Relaxed structures from a DFT study of O at the asymmetric 22° grain boundary (10 -9 -1 7)/(5 -11 6 7) in hcp Ru

They can include metastable forms and reference structures, such as a clean host or a free molecule. Learned potentials proposed many of the starting structures, and made any amorphous part.

A form of the boundary (O8Ru270), relaxed in r2SCAN:
278
Lattice="8.3278 0 -0.005 3.4715 14.2352 0.012 1.2042 -1.7678 31.7395" pbc="T T T"
Ru 4.695 6.581 0.095
Ru 4.907 9.22 0.138
Ru 2.504 8.145 0.323
Ru 2.721 10.787 0.374
Ru 8.641 9.712 0.551
Ru 8.85 12.347 0.584
Ru 6.442 11.277 0.782
Ru 6.653 13.903 0.823
Ru 0.976 1.228 1.043
Ru 4.246 12.836 1.016
Ru 6.903 0.157 1.236
Ru 7.115 2.788 1.271
Ru 4.711 1.721 1.46
Ru 4.916 4.351 1.486
Ru 2.507 3.283 1.683
Ru 2.726 5.918 1.717
Ru 8.649 4.841 1.916
Ru 8.869 7.485 1.953
Ru 6.453 6.402 2.128
Ru 6.671 9.051 2.163
Ru 4.253 7.975 2.369
Ru 4.47 10.613 2.417
Ru 10.391 9.558 2.62
Ru 10.597 12.169 2.644
Ru 8.21 11.109 2.819
Ru 8.407 13.731 2.875
Ru 2.729 1.057 3.08
Ru 6.009 12.662 3.081
Ru 0.324 -0.021 3.292
Ru 8.875 2.613 3.328
Ru 6.468 1.535 3.516
Ru 6.675 4.176 3.527
Ru 4.255 3.116 3.719
Ru 4.488 5.743 3.758
Ru 2.078 4.676 3.96
Ru 2.29 7.325 4.013
Ru 8.202 6.257 4.188
Ru 8.423 8.904 4.24
Ru 6.047 7.809 4.377
Ru 6.26 10.443 4.452
Ru 3.846 9.37 4.658
Ru 4.014 11.999 4.728
Ru 9.965 10.928 4.924
Ru 10.169 13.553 4.986
Ru 4.464 0.904 5.089
Ru 7.763 12.468 5.139
Ru 2.072 -0.185 5.336
Ru 2.311 2.418 5.388
Ru 8.231 1.383 5.588
Ru 8.43 4.032 5.6
Ru 5.978 2.959 5.769
Ru 6.239 5.58 5.799
Ru 3.845 4.442 6.012
Ru 4.067 7.115 5.997
Ru 9.977 6.06 6.222
Ru 10.215 8.681 6.243
Ru 7.799 7.592 6.424
Ru 5.566 9.153 6.572
Ru 8.007 10.269 6.57
Ru 5.746 11.8 6.7
Ru 3.345 10.767 7.035
Ru 11.892 13.371 6.976
Ru 6.181 0.704 7.099
Ru 3.868 -0.402 7.253
Ru 4.049 2.151 7.643
Ru 1.8 3.792 7.568
Ru 1.635 1.121 7.666
Ru 9.556 12.328 7.652
Ru 7.668 2.837 7.769
Ru 8.062 5.431 7.843
Ru 5.652 4.35 7.973
Ru 3.368 5.927 8.141
Ru 5.847 7.006 8.103
Ru 3.67 8.501 8.247
O 8.727 9.427 8.315
Ru 9.576 7.553 8.617
Ru 5.57 10.338 8.794
Ru 7.639 0.704 9.065
O 6.327 8.588 9.248
Ru 6.224 12.775 9.161
O 4.31 4.665 9.32
Ru 10.261 10.262 9.317
Ru 3.578 12.181 9.344
Ru 4.97 0.127 9.507
Ru 9.372 2.593 9.684
Ru 5.697 2.538 9.91
Ru 9.894 5.228 9.852
O 6.558 6.157 9.909
Ru 7.853 9.436 10.133
Ru 1.282 0.111 10.361
Ru 7.528 4.359 10.364
Ru 3.45 7.025 10.398
Ru 8.532 11.971 10.437
Ru 3.286 1.831 10.585
Ru 4.09 9.554 10.744
Ru 8.148 6.894 10.984
Ru 10.543 13.594 11.095
Ru 3.731 4.439 11.186
Ru 6.18 11.139 11.268
Ru 10.065 8.603 11.445
Ru 7.696 1.941 11.479
Ru 3.39 -0.571 11.66
Ru 5.674 6.182 11.731
Ru 10.752 11.131 11.813
Ru 9.65 3.657 11.947
Ru 5.331 1.088 12.126
Ru 6.347 8.689 12.158
Ru 10.292 6.143 12.347
Ru 4.433 12.811 12.403
Ru 5.947 3.614 12.466
Ru 8.333 10.348 12.554
Ru 1.608 1.114 12.753
Ru 3.97 7.838 12.812
Ru 8.99 12.849 13.025
Ru 7.926 5.289 13.069
Ru 3.559 2.818 13.232
Ru 4.601 10.36 13.24
Ru 8.542 7.845 13.429
Ru 7.513 0.296 13.504
Ru 4.186 5.322 13.675
Ru 6.59 12.034 13.748
Ru 8.15 2.824 13.933
Ru 10.509 9.543 13.941
Ru 3.775 0.328 14.146
Ru 6.141 7.018 14.18
Ru 10.114 4.527 14.423
Ru 11.173 12.048 14.38
Ru 5.742 2.016 14.615
Ru 6.809 9.552 14.59
Ru 10.763 7.066 14.828
Ru 1.357 -0.491 14.856
Ru 6.38 4.535 15.04
Ru 8.782 11.245 15.116
Ru 2.014 2.045 15.28
Ru 4.397 8.746 15.322
Ru 5.962 -0.458 15.503
Ru 8.348 6.239 15.542
Ru 5.05 11.264 15.742
Ru 3.986 3.733 15.76
Ru 7.954 1.203 16.005
Ru 9.017 8.734 15.986
Ru 4.655 6.229 16.205
Ru 7.042 12.925 16.243
Ru 8.606 3.722 16.425
Ru 10.989 10.422 16.466
Ru 4.222 1.223 16.63
Ru 6.623 7.932 16.706
Ru 2.24 5.401 16.919
Ru 11.647 12.958 16.89
Ru 7.262 10.452 17.132
Ru 6.195 2.916 17.156
Ru 2.889 7.941 17.324
Ru 1.83 0.419 17.366
Ru 6.863 5.45 17.567
Ru 9.229 12.139 17.601
Ru 2.494 2.924 17.805
Ru 4.854 9.644 17.814
Ru 6.414 0.434 17.998
Ru 8.818 7.145 18.072
Ru 5.491 12.171 18.242
Ru 4.461 4.623 18.317
Ru 8.402 2.107 18.506
Ru 9.444 9.649 18.515
Ru 4.013 -0.382 18.722
Ru 5.078 7.179 18.677
Ru 9.034 4.63 18.934
Ru 11.395 11.354 18.993
Ru 4.671 2.119 19.193
Ru 8.57 -0.344 19.344
Ru 7.057 8.854 19.28
Ru 2.712 6.325 19.4
Ru 6.656 3.778 19.589
Ru 7.672 11.38 19.621
Ru 3.353 8.81 19.8
Ru 2.251 1.336 19.934
Ru 7.329 6.285 20.016
Ru 9.614 13.039 20.087
Ru 2.939 3.865 20.302
Ru 5.307 10.526 20.268
Ru 6.824 1.328 20.478
Ru 9.272 8.028 20.561
Ru 2.461 -1.126 20.651
Ru 4.856 5.573 20.762
Ru 8.914 2.913 21.003
Ru 9.717 10.636 21.161
Ru 4.472 0.496 21.309
Ru 9.554 5.443 21.348
Ru 5.476 8.109 21.382
Ru 11.722 12.357 21.386
Ru 5.151 3.031 21.613
O 6.446 6.311 21.838
Ru 7.306 9.929 21.837
Ru 3.11 7.24 21.894
Ru 3.631 9.874 22.062
Ru 8.034 12.34 22.24
Ru 9.426 0.287 22.403
Ru 2.743 2.206 22.43
O 8.693 7.802 22.427
O 6.676 3.879 22.498
Ru 6.78 -0.308 22.585
Ru 5.365 11.763 22.681
Ru 7.433 2.129 22.952
Ru 3.427 4.914 23.13
O 4.277 3.041 23.431
Ru 9.334 3.966 23.499
Ru 7.156 5.462 23.644
Ru 9.636 6.54 23.605
Ru 7.352 8.118 23.774
Ru 4.942 7.036 23.903
Ru 5.335 9.631 23.977
Ru 3.448 0.139 24.094
Ru 8.954 10.316 24.104
Ru 11.369 11.347 24.081
Ru 11.203 8.675 24.178
Ru 9.135 12.869 24.493
Ru 6.822 11.764 24.648
Ru 9.659 1.701 24.712
Ru 1.112 -0.903 24.77
Ru 7.258 0.668 25.047
Ru 4.996 2.199 25.176
Ru 7.438 3.315 25.174
Ru 5.205 4.876 25.322
Ru 2.789 3.786 25.504
Ru 3.026 6.408 25.525
Ru 8.937 5.352 25.75
Ru 9.159 8.025 25.734
Ru 6.765 6.887 25.947
Ru 7.025 9.508 25.977
Ru 4.573 8.435 26.146
Ru 4.772 11.085 26.159
Ru 10.692 10.05 26.358
Ru 10.932 12.653 26.41
Ru 5.24 -0.001 26.607
Ru 8.539 11.563 26.657
Ru 2.834 -1.086 26.761
Ru 3.039 1.539 26.822
Ru 8.989 0.469 27.019
Ru 9.157 3.097 27.088
Ru 6.743 2.025 27.295
Ru 6.957 4.658 27.369
Ru 4.58 3.563 27.507
Ru 4.801 6.211 27.559
Ru 10.713 5.142 27.733
Ru 10.926 7.791 27.786
Ru 8.515 6.725 27.988
Ru 8.749 9.352 28.027
Ru 6.328 8.292 28.22
Ru 6.535 10.932 28.23
Ru 4.129 9.854 28.418
Ru 12.68 12.489 28.454
Ru 6.994 -0.194 28.666
Ru 10.275 11.41 28.667
Ru 4.597 -1.263 28.872
Ru 4.794 1.358 28.928
Ru 2.407 0.298 29.102
Ru 2.613 2.91 29.126
Ru 8.533 1.854 29.33
Ru 8.75 4.492 29.377
Ru 6.332 3.416 29.583
Ru 6.55 6.065 29.618
Ru 4.135 4.982 29.793
Ru 4.354 7.627 29.83
Ru 10.278 6.549 30.029
Ru 10.497 9.184 30.063
Ru 8.088 8.116 30.26
Ru 8.293 10.747 30.287
Ru 5.889 9.68 30.476
Ru 6.101 12.311 30.511
Ru 8.757 -0.368 30.73
Ru 12.027 11.24 30.704
Ru 6.351 -1.435 30.923
Ru 6.562 1.19 30.964
Ru 4.154 0.121 31.162
Ru 4.363 2.756 31.195
Ru 10.283 1.681 31.373
Ru 10.499 4.322 31.424
Ru 8.097 3.247 31.608
Ru 8.308 5.886 31.651
